Relaxed structures from a DFT study of Ag at the Σ3 (112)[1-10] symmetric tilt grain boundary in fcc Cu

They can include metastable forms and reference structures, such as a clean host or a free molecule. Learned potentials proposed many of the starting structures, and made any amorphous part.

A slab (1 Ag and 232 Cu atoms), relaxed in r2SCAN with the first 20 atoms held:
233
Lattice="5.0567 6.1932 0 -5.0567 6.1932 0 0 0 54.39" pbc="T T F"
Cu -2.526 3.67 26.237
Cu 0.003 3.67 26.237
Cu 2.531 3.67 26.237
Cu 0.003 9.863 26.237
Cu -3.79 5.796 26.675
Cu -1.262 5.796 26.675
Cu 1.267 5.796 26.675
Cu 3.795 5.796 26.675
Cu -1.262 1.969 27.656
Cu 1.267 1.969 27.656
Cu -1.262 8.162 27.656
Cu 1.267 8.162 27.656
Cu 0.003 0.103 28.703
Cu -1.262 4.193 28.675
Cu 1.267 4.193 28.675
Cu -2.526 6.297 28.703
Cu 0.003 6.297 28.703
Cu 2.531 6.297 28.703
Cu -1.262 10.386 28.675
Cu 1.267 10.386 28.675
Ag -0.015 1.649 5.522
Cu -1.285 3.77 6.436
Cu 1.253 3.771 6.435
Cu -1.281 9.956 6.46
Cu 1.249 9.956 6.46
Cu -2.545 5.798 7.078
Cu -0.016 5.798 7.094
Cu 2.512 5.798 7.078
Cu -0.016 11.965 7.098
Cu -1.311 1.646 7.779
Cu 1.277 1.646 7.78
Cu -1.271 7.846 7.755
Cu 1.238 7.846 7.755
Cu -2.548 3.717 8.551
Cu -0.017 3.721 8.563
Cu 2.514 3.717 8.551
Cu -0.017 9.898 8.556
Cu -3.811 5.8 9.279
Cu -1.286 5.808 9.255
Cu 1.253 5.808 9.256
Cu 3.779 5.8 9.278
Cu -0.015 1.671 9.985
Cu -2.544 7.864 9.981
Cu -0.015 7.86 9.989
Cu 2.513 7.864 9.98
Cu -1.283 3.738 10.725
Cu 1.255 3.738 10.724
Cu -1.276 9.928 10.731
Cu 1.248 9.928 10.731
Cu -0.013 5.799 11.445
Cu -2.538 5.801 11.454
Cu 2.512 5.801 11.454
Cu -0.013 11.994 11.463
Cu -1.278 1.67 12.178
Cu 1.252 1.67 12.178
Cu -1.278 7.862 12.178
Cu 1.252 7.862 12.178
Cu -2.542 3.734 12.917
Cu -0.013 3.733 12.909
Cu 2.517 3.734 12.917
Cu -0.013 9.927 12.92
Cu -3.802 5.798 13.647
Cu -1.274 5.798 13.645
Cu 1.251 5.798 13.646
Cu 3.779 5.798 13.647
Cu -0.01 1.667 14.37
Cu -2.538 7.86 14.372
Cu -0.01 7.86 14.37
Cu 2.518 7.861 14.372
Cu -1.272 3.73 15.101
Cu 1.254 3.73 15.101
Cu -1.273 9.924 15.106
Cu 1.255 9.924 15.107
Cu -2.536 5.793 15.835
Cu -0.008 5.793 15.836
Cu 2.519 5.793 15.835
Cu -0.008 11.986 15.833
Cu -1.272 1.663 16.561
Cu 1.256 1.663 16.561
Cu -1.272 7.857 16.56
Cu 1.256 7.856 16.56
Cu -2.534 3.725 17.296
Cu -0.007 3.726 17.296
Cu 2.52 3.726 17.296
Cu -0.007 9.919 17.299
Cu -3.799 5.787 18.023
Cu -1.27 5.788 18.025
Cu 1.258 5.788 18.025
Cu 3.787 5.787 18.023
Cu -0.005 1.659 18.747
Cu -2.533 7.852 18.746
Cu -0.005 7.852 18.746
Cu 2.523 7.852 18.746
Cu -1.268 3.722 19.495
Cu 1.26 3.722 19.495
Cu -1.269 9.915 19.495
Cu 1.261 9.915 19.496
Cu -2.532 5.783 20.211
Cu -0.003 5.783 20.212
Cu 2.525 5.783 20.211
Cu -0.003 11.976 20.211
Cu -1.267 1.656 20.929
Cu 1.262 1.656 20.929
Cu -1.267 7.849 20.929
Cu 1.261 7.849 20.929
Cu -2.53 3.717 21.703
Cu -0.002 3.717 21.702
Cu 2.527 3.717 21.703
Cu -0.002 9.91 21.702
Cu -3.793 5.774 22.393
Cu -1.265 5.774 22.392
Cu 1.264 5.774 22.392
Cu 3.792 5.774 22.393
Cu 0 1.652 23.104
Cu -2.528 7.845 23.104
Cu 0 7.845 23.105
Cu 2.528 7.845 23.104
Cu -1.263 3.711 23.931
Cu 1.265 3.711 23.931
Cu -1.263 9.904 23.931
Cu 1.265 9.904 23.931
Cu -2.526 5.763 24.556
Cu 0.002 5.763 24.555
Cu 2.53 5.763 24.556
Cu 0.002 11.956 24.556
Cu -1.261 1.648 25.266
Cu 1.267 1.648 25.266
Cu -1.261 7.841 25.266
Cu 1.267 7.841 25.266
Cu 0.004 2.363 29.819
Cu -2.525 8.556 29.82
Cu 0.004 8.556 29.82
Cu 2.532 8.556 29.819
Cu -3.789 6.605 30.742
Cu -1.26 6.605 30.742
Cu 1.268 6.605 30.742
Cu 3.796 6.605 30.742
Cu -2.523 4.521 31.043
Cu 0.005 4.521 31.043
Cu 2.533 4.521 31.043
Cu 0.005 10.714 31.042
Cu -1.26 2.551 32.006
Cu 1.269 2.551 32.006
Cu -1.26 8.744 32.006
Cu 1.269 8.744 32.006
Cu 0.003 0.495 32.82
Cu -2.525 6.688 32.82
Cu 0.003 6.688 32.82
Cu 2.532 6.688 32.82
Cu -1.262 4.625 33.36
Cu 1.266 4.625 33.36
Cu -1.262 10.818 33.36
Cu 1.266 10.818 33.36
Cu 0.002 2.587 34.194
Cu -2.526 8.781 34.194
Cu 0.002 8.78 34.194
Cu 2.53 8.781 34.194
Cu -3.792 6.709 34.951
Cu -1.263 6.709 34.951
Cu 1.265 6.709 34.951
Cu 3.794 6.709 34.951
Cu -2.529 4.648 35.604
Cu 0 4.648 35.604
Cu 2.528 4.648 35.604
Cu 0 10.842 35.604
Cu -1.265 2.593 36.381
Cu 1.263 2.593 36.381
Cu -1.265 8.786 36.381
Cu 1.263 8.786 36.381
Cu -0.002 0.525 37.117
Cu -2.531 6.718 37.117
Cu -0.002 6.718 37.118
Cu 2.526 6.718 37.117
Cu -3.796 4.658 37.817
Cu -1.268 4.658 37.817
Cu 1.261 4.658 37.817
Cu 3.789 4.658 37.817
Cu -0.003 2.597 38.566
Cu -2.532 8.79 38.566
Cu -0.003 8.79 38.566
Cu 2.525 8.79 38.566
Cu -3.797 6.725 39.299
Cu -1.269 6.725 39.299
Cu 1.26 6.725 39.299
Cu 3.788 6.725 39.299
Cu -2.534 4.663 40.016
Cu -0.006 4.663 40.017
Cu 2.523 4.663 40.016
Cu -0.006 10.856 40.016
Cu -1.271 2.602 40.752
Cu 1.258 2.602 40.752
Cu -1.271 8.795 40.752
Cu 1.258 8.795 40.752
Cu -0.007 0.536 41.484
Cu -2.536 6.729 41.484
Cu -0.008 6.729 41.484
Cu 2.521 6.729 41.484
Cu -3.8 4.667 42.214
Cu -1.272 4.667 42.214
Cu 1.256 4.667 42.214
Cu 3.785 4.667 42.214
Cu -0.008 2.605 42.941
Cu -2.536 8.798 42.941
Cu -0.008 8.798 42.941
Cu 2.52 8.798 42.941
Cu -3.802 6.733 43.671
Cu -1.273 6.733 43.671
Cu 1.255 6.733 43.671
Cu 3.783 6.733 43.671
Cu -2.539 4.665 44.409
Cu -0.01 4.665 44.409
Cu 2.518 4.665 44.409
Cu -0.01 10.858 44.409
Cu -1.275 2.608 45.127
Cu 1.253 2.609 45.127
Cu -1.275 8.802 45.127
Cu 1.253 8.802 45.127
Cu -0.011 0.508 45.841
Cu -2.54 6.702 45.841
Cu -0.011 6.702 45.841
Cu 2.517 6.702 45.841
Cu -1.276 4.65 46.64
Cu 1.253 4.651 46.64
Cu 3.781 4.651 46.64
Cu 1.253 10.844 46.64
Cu -0.011 2.607 47.295
Cu -2.539 8.8 47.295
Cu -0.011 8.8 47.295
Cu 2.518 8.8 47.295
Cu -3.803 6.774 47.924
Cu -1.275 6.774 47.924
Cu 1.253 6.774 47.924
Cu 3.782 6.774 47.924

A slab (1 Ag and 231 Cu atoms), relaxed in r2SCAN with the first 20 atoms held:
232
Lattice="5.0567 6.1932 0 -5.0567 6.1932 0 0 0 54.39" pbc="T T F"
Cu -2.526 3.67 26.237
Cu 0.003 3.67 26.237
Cu 2.531 3.67 26.237
Cu 0.003 9.863 26.237
Cu -3.79 5.796 26.675
Cu -1.262 5.796 26.675
Cu 1.267 5.796 26.675
Cu 3.795 5.796 26.675
Cu -1.262 1.969 27.656
Cu 1.267 1.969 27.656
Cu -1.262 8.162 27.656
Cu 1.267 8.162 27.656
Cu 0.003 0.103 28.703
Cu -1.262 4.193 28.675
Cu 1.267 4.193 28.675
Cu -2.526 6.297 28.703
Cu 0.003 6.297 28.703
Cu 2.531 6.297 28.703
Cu -1.262 10.386 28.675
Cu 1.267 10.386 28.675
Cu -1.277 3.768 6.471
Cu 1.251 3.768 6.471
Cu -1.277 9.962 6.471
Cu 1.251 9.961 6.471
Cu -2.541 5.795 7.099
Cu -0.013 5.795 7.099
Cu 2.515 5.795 7.099
Cu -0.013 11.989 7.099
Cu -1.278 1.645 7.755
Cu 1.251 1.645 7.755
Cu -1.278 7.839 7.755
Cu 1.251 7.839 7.755
Cu -2.542 3.697 8.554
Cu -0.013 3.697 8.554
Cu 2.515 3.697 8.554
Cu -0.013 9.89 8.554
Cu -3.806 5.797 9.267
Cu -1.277 5.797 9.267
Cu 1.251 5.797 9.267
Cu 3.779 5.797 9.267
Cu -0.012 1.661 9.985
Cu -2.541 7.854 9.985
Cu -0.012 7.854 9.985
Cu 2.516 7.854 9.985
Cu -1.275 3.73 10.724
Cu 1.253 3.73 10.724
Cu -1.275 9.923 10.724
Cu 1.253 9.923 10.724
Cu -2.538 5.794 11.454
Cu -0.01 5.794 11.454
Cu 2.518 5.794 11.454
Cu -0.01 11.988 11.454
Cu -1.274 1.664 12.179
Cu 1.255 1.664 12.179
Cu -1.274 7.857 12.179
Cu 1.255 7.857 12.179
Cu -2.538 3.728 12.913
Cu -0.009 3.728 12.913
Cu 2.519 3.728 12.913
Cu -0.009 9.921 12.913
Cu -3.801 5.792 13.645
Cu -1.273 5.792 13.645
Cu 1.256 5.793 13.645
Cu 3.784 5.792 13.645
Cu -0.007 1.662 14.371
Cu -2.536 7.855 14.371
Cu -0.007 7.855 14.371
Cu 2.521 7.855 14.371
Cu -1.271 3.725 15.102
Cu 1.258 3.725 15.102
Cu -1.271 9.918 15.102
Cu 1.258 9.918 15.102
Cu -2.534 5.788 15.833
Cu -0.006 5.788 15.833
Cu 2.523 5.788 15.833
Cu -0.006 11.981 15.833
Cu -1.269 1.659 16.56
Cu 1.259 1.659 16.56
Cu -1.269 7.852 16.56
Cu 1.259 7.852 16.56
Cu -2.533 3.722 17.296
Cu -0.005 3.722 17.296
Cu 2.524 3.722 17.296
Cu -0.005 9.915 17.296
Cu -3.796 5.784 18.023
Cu -1.268 5.784 18.023
Cu 1.261 5.784 18.023
Cu 3.789 5.784 18.023
Cu -0.003 1.656 18.746
Cu -2.531 7.849 18.746
Cu -0.002 7.849 18.746
Cu 2.526 7.849 18.746
Cu -1.266 3.719 19.495
Cu 1.262 3.719 19.495
Cu -1.266 9.912 19.495
Cu 1.262 9.912 19.495
Cu -2.53 5.78 20.21
Cu -0.001 5.78 20.21
Cu 2.527 5.78 20.21
Cu -0.002 11.974 20.21
Cu -1.265 1.653 20.929
Cu 1.263 1.653 20.929
Cu -1.265 7.847 20.929
Cu 1.263 7.847 20.929
Cu -2.529 3.715 21.702
Cu 0 3.715 21.702
Cu 2.528 3.715 21.702
Cu 0 9.908 21.702
Cu -3.792 5.773 22.392
Cu -1.263 5.773 22.392
Cu 1.265 5.773 22.392
Cu 3.793 5.773 22.392
Cu 0.002 1.651 23.104
Cu -2.527 7.844 23.104
Cu 0.002 7.844 23.104
Cu 2.53 7.844 23.104
Cu -1.262 3.71 23.931
Cu 1.266 3.71 23.931
Cu -1.262 9.903 23.931
Cu 1.266 9.903 23.931
Cu -2.526 5.762 24.555
Cu 0.003 5.762 24.555
Cu 2.531 5.762 24.555
Cu 0.002 11.955 24.556
Cu -1.26 1.648 25.266
Cu 1.268 1.648 25.266
Cu -1.26 7.841 25.266
Cu 1.268 7.841 25.266
Cu 0.004 2.362 29.82
Cu -2.525 8.555 29.82
Cu 0.004 8.555 29.82
Cu 2.532 8.555 29.82
Cu -3.789 6.601 30.742
Cu -1.26 6.601 30.741
Cu 1.268 6.601 30.742
Cu 3.797 6.601 30.742
Cu -2.523 4.517 31.046
Cu 0.005 4.517 31.046
Cu 2.534 4.517 31.046
Cu 0.005 10.71 31.046
Cu -1.259 2.544 32.008
Cu 1.269 2.544 32.008
Cu -1.259 8.738 32.008
Cu 1.269 8.738 32.008
Cu 0.004 0.486 32.82
Cu -2.525 6.679 32.82
Cu 0.004 6.679 32.82
Cu 2.532 6.679 32.82
Cu -1.261 4.616 33.363
Cu 1.267 4.616 33.364
Cu -1.261 10.809 33.364
Cu 1.267 10.809 33.363
Cu 0.003 2.577 34.196
Cu -2.526 8.77 34.196
Cu 0.003 8.77 34.196
Cu 2.531 8.77 34.197
Cu -3.791 6.698 34.952
Cu -1.263 6.698 34.952
Cu 1.266 6.698 34.952
Cu 3.795 6.698 34.952
Cu -2.528 4.636 35.607
Cu 0 4.636 35.607
Cu 2.529 4.636 35.606
Cu 0.001 10.83 35.607
Cu -1.264 2.58 36.383
Cu 1.265 2.58 36.382
Cu -1.264 8.773 36.382
Cu 1.264 8.773 36.383
Cu -0.001 0.512 37.12
Cu -2.53 6.705 37.121
Cu -0.002 6.705 37.12
Cu 2.527 6.705 37.12
Cu -1.267 4.644 37.819
Cu 1.262 4.644 37.818
Cu 3.79 4.644 37.818
Cu 1.262 10.837 37.82
Cu -0.001 2.582 38.569
Cu -2.531 8.775 38.569
Cu -0.003 8.775 38.569
Cu 2.526 8.775 38.569
Cu -3.795 6.71 39.304
Cu -1.268 6.71 39.304
Cu 1.26 6.71 39.302
Cu 3.79 6.71 39.302
Cu -2.533 4.648 40.019
Cu -0.004 4.647 40.018
Cu 2.524 4.647 40.017
Cu -0.005 10.841 40.018
Cu -1.268 2.586 40.754
Cu 1.26 2.586 40.757
Cu -1.271 8.779 40.757
Cu 1.257 8.779 40.754
Cu -0.004 0.519 41.489
Cu -2.534 6.714 41.493
Cu -0.008 6.713 41.489
Cu 2.522 6.712 41.485
Cu 1.26 4.649 42.213
Cu 3.785 4.649 42.213
Cu -1.27 4.651 42.214
Cu 1.257 10.845 42.214
Cu -0.003 2.587 42.945
Cu -0.01 8.78 42.945
Cu 2.522 8.78 42.937
Cu -2.535 8.782 42.956
Cu -3.797 6.721 43.685
Cu -1.275 6.721 43.685
Cu 1.256 6.713 43.671
Cu 3.785 6.713 43.671
Cu -2.538 4.65 44.402
Cu -0.009 4.645 44.402
Cu 2.519 4.644 44.413
Cu -0.01 10.839 44.402
Cu -1.274 2.583 45.117
Cu 1.254 8.776 45.117
Cu 1.258 2.593 45.154
Cu -1.278 8.786 45.154
Cu -0.004 0.494 45.844
Cu -0.016 6.688 45.844
Cu 2.518 6.683 45.839
Cu -2.539 6.682 45.875
Cu -1.284 4.604 46.618
Cu 1.219 4.657 46.623
Cu 1.264 10.797 46.618
Cu -1.239 10.85 46.623
Cu -0.061 2.56 47.306
Cu 0.041 8.753 47.305
Cu 2.519 8.762 47.295
Ag -2.538 8.846 47.636
Cu 1.272 6.731 47.941
Cu 3.766 6.73 47.941
Cu -3.85 6.642 47.955
Cu -1.225 6.641 47.955

A slab (1 Ag and 231 Cu atoms), relaxed in r2SCAN with the first 20 atoms held:
232
Lattice="5.0567 6.1932 0 -5.0567 6.1932 0 0 0 54.39" pbc="T T F"
Cu -2.526 3.67 26.237
Cu 0.003 3.67 26.237
Cu 2.531 3.67 26.237
Cu 0.003 9.863 26.237
Cu -3.79 5.796 26.675
Cu -1.262 5.796 26.675
Cu 1.267 5.796 26.675
Cu 3.795 5.796 26.675
Cu -1.262 1.969 27.656
Cu 1.267 1.969 27.656
Cu -1.262 8.162 27.656
Cu 1.267 8.162 27.656
Cu 0.003 0.103 28.703
Cu -1.262 4.193 28.675
Cu 1.267 4.193 28.675
Cu -2.526 6.297 28.703
Cu 0.003 6.297 28.703
Cu 2.531 6.297 28.703
Cu -1.262 10.386 28.675
Cu 1.267 10.386 28.675
Cu -1.276 10.121 6.361
Cu -1.276 3.703 6.46
Cu 1.286 3.71 6.451
Cu 1.218 9.903 6.451
Cu -2.58 5.694 7.076
Cu 0.027 5.695 7.075
Cu 2.509 5.814 7.091
Cu -0.004 12.007 7.092
Ag -1.277 7.859 7.475
Cu -1.277 1.635 7.776
Cu 1.199 1.629 7.772
Cu 1.305 7.822 7.772
Cu 2.513 3.736 8.54
Cu -0.009 9.929 8.541
Cu -2.543 3.686 8.555
Cu -0.01 3.686 8.555
Cu -3.8 5.803 9.272
Cu -1.277 5.791 9.254
Cu 1.247 5.803 9.273
Cu 3.78 5.807 9.273
Cu -0.012 1.664 10.004
Cu -2.539 7.866 9.976
Cu -0.013 7.866 9.976
Cu 2.517 7.857 10.004
Cu -1.275 3.737 10.726
Cu 1.257 3.736 10.722
Cu -1.275 9.93 10.715
Cu 1.251 9.93 10.722
Cu -2.536 5.804 11.449
Cu -0.011 5.804 11.449
Cu 2.52 5.799 11.46
Cu -0.009 11.992 11.46
Cu -1.273 1.67 12.188
Cu 1.259 1.671 12.181
Cu -1.273 7.866 12.173
Cu 1.253 7.864 12.181
Cu -2.538 3.735 12.911
Cu -0.007 3.735 12.911
Cu 2.521 3.734 12.913
Cu -0.01 9.927 12.913
Cu -3.799 5.798 13.645
Cu -1.272 5.799 13.642
Cu 1.255 5.798 13.646
Cu 3.785 5.798 13.65
Cu -0.005 1.668 14.373
Cu -2.534 7.861 14.371
Cu -0.008 7.861 14.371
Cu 2.52 7.861 14.373
Cu -1.27 3.731 15.1
Cu 1.259 3.731 15.102
Cu -1.27 9.924 15.103
Cu 1.258 9.924 15.102
Cu -2.533 5.793 15.833
Cu -0.005 5.793 15.833
Cu 2.523 5.793 15.835
Cu -0.004 11.987 15.835
Cu -1.269 1.664 16.56
Cu 1.26 1.664 16.561
Cu -1.269 7.857 16.56
Cu 1.259 7.857 16.561
Cu -2.532 3.727 17.296
Cu -0.004 3.727 17.296
Cu 2.524 3.727 17.296
Cu -0.004 9.92 17.296
Cu -3.795 5.788 18.023
Cu -1.267 5.788 18.023
Cu 1.261 5.788 18.023
Cu 3.79 5.788 18.024
Cu -0.002 1.66 18.746
Cu -2.53 7.853 18.746
Cu -0.002 7.853 18.746
Cu 2.526 7.853 18.746
Cu -1.266 3.723 19.495
Cu 1.263 3.723 19.495
Cu -1.266 9.916 19.495
Cu 1.263 9.916 19.495
Cu -2.529 5.784 20.211
Cu -0.001 5.784 20.211
Cu 2.527 5.784 20.211
Cu -0.001 11.977 20.211
Cu -1.265 1.656 20.929
Cu 1.264 1.656 20.929
Cu -1.265 7.849 20.929
Cu 1.264 7.849 20.929
Cu -2.528 3.717 21.702
Cu 0 3.717 21.702
Cu 2.528 3.717 21.702
Cu 0 9.911 21.702
Cu -3.792 5.775 22.392
Cu -1.263 5.775 22.392
Cu 1.265 5.775 22.392
Cu 3.794 5.775 22.392
Cu 0.002 1.652 23.104
Cu -2.527 7.846 23.105
Cu 0.002 7.846 23.105
Cu 2.53 7.846 23.104
Cu -1.262 3.711 23.931
Cu 1.266 3.711 23.931
Cu -1.262 9.905 23.931
Cu 1.266 9.905 23.931
Cu -2.526 5.763 24.555
Cu 0.003 5.763 24.556
Cu 2.531 5.763 24.555
Cu 0.003 11.956 24.555
Cu -1.26 1.648 25.266
Cu 1.268 1.648 25.266
Cu -1.26 7.842 25.266
Cu 1.268 7.842 25.266
Cu 0.004 2.363 29.82
Cu -2.524 8.556 29.82
Cu 0.004 8.556 29.82
Cu 2.533 8.556 29.82
Cu -3.788 6.604 30.742
Cu -1.26 6.604 30.742
Cu 1.269 6.604 30.742
Cu 3.797 6.604 30.742
Cu -2.523 4.52 31.044
Cu 0.005 4.519 31.043
Cu 2.534 4.52 31.044
Cu 0.005 10.713 31.044
Cu -1.259 2.549 32.007
Cu 1.269 2.549 32.007
Cu -1.259 8.742 32.007
Cu 1.269 8.742 32.007
Cu 0.004 0.492 32.82
Cu -2.524 6.685 32.82
Cu 0.004 6.685 32.82
Cu 2.533 6.685 32.82
Cu -1.261 4.622 33.361
Cu 1.268 4.622 33.361
Cu -1.261 10.815 33.361
Cu 1.267 10.815 33.361
Cu 0.003 2.584 34.195
Cu -2.525 8.777 34.195
Cu 0.003 8.777 34.195
Cu 2.532 8.777 34.195
Cu -3.79 6.706 34.951
Cu -1.262 6.706 34.951
Cu 1.267 6.706 34.951
Cu 3.795 6.706 34.951
Cu -2.527 4.645 35.605
Cu 0.001 4.645 35.605
Cu 2.53 4.645 35.605
Cu 0.001 10.838 35.605
Cu -1.263 2.589 36.382
Cu 1.265 2.589 36.382
Cu -1.263 8.782 36.382
Cu 1.265 8.782 36.382
Cu -0.001 0.521 37.118
Cu -2.529 6.714 37.118
Cu -0.001 6.714 37.118
Cu 2.528 6.714 37.118
Cu -3.794 4.653 37.818
Cu -1.266 4.653 37.818
Cu 1.263 4.654 37.818
Cu 3.791 4.653 37.818
Cu -0.001 2.592 38.568
Cu -2.53 8.786 38.568
Cu -0.001 8.786 38.568
Cu 2.527 8.786 38.568
Cu -3.795 6.721 39.3
Cu -1.266 6.721 39.3
Cu 1.262 6.721 39.3
Cu 3.79 6.721 39.3
Cu -2.532 4.658 40.018
Cu -0.003 4.658 40.018
Cu 2.525 4.658 40.018
Cu -0.004 10.851 40.018
Cu -1.268 2.597 40.754
Cu 1.26 2.597 40.754
Cu -1.268 8.79 40.754
Cu 1.26 8.79 40.754
Cu -0.005 0.531 41.485
Cu -2.533 6.724 41.485
Cu -0.005 6.724 41.485
Cu 2.523 6.724 41.485
Cu -3.798 4.662 42.215
Cu -1.269 4.662 42.215
Cu 1.259 4.662 42.215
Cu 3.788 4.662 42.215
Cu -0.005 2.599 42.943
Cu -2.534 8.793 42.943
Cu -0.005 8.793 42.943
Cu 2.523 8.793 42.943
Cu -3.799 6.728 43.673
Cu -1.271 6.728 43.673
Cu 1.258 6.728 43.673
Cu 3.786 6.728 43.673
Cu -2.536 4.659 44.41
Cu -0.008 4.659 44.41
Cu 2.521 4.659 44.41
Cu -0.008 10.852 44.41
Cu -1.273 2.603 45.129
Cu 1.256 2.603 45.129
Cu -1.273 8.796 45.129
Cu 1.256 8.796 45.129
Cu -0.008 0.503 45.842
Cu -2.537 6.696 45.842
Cu -0.009 6.696 45.842
Cu 2.52 6.696 45.842
Cu -1.273 4.645 46.642
Cu 1.256 4.645 46.642
Cu 3.784 4.645 46.642
Cu 1.256 10.838 46.642
Cu -0.008 2.601 47.297
Cu -2.536 8.794 47.297
Cu -0.008 8.794 47.297
Cu 2.521 8.794 47.297
Cu -3.8 6.768 47.925
Cu -1.272 6.769 47.925
Cu 1.256 6.768 47.925
Cu 3.785 6.769 47.925
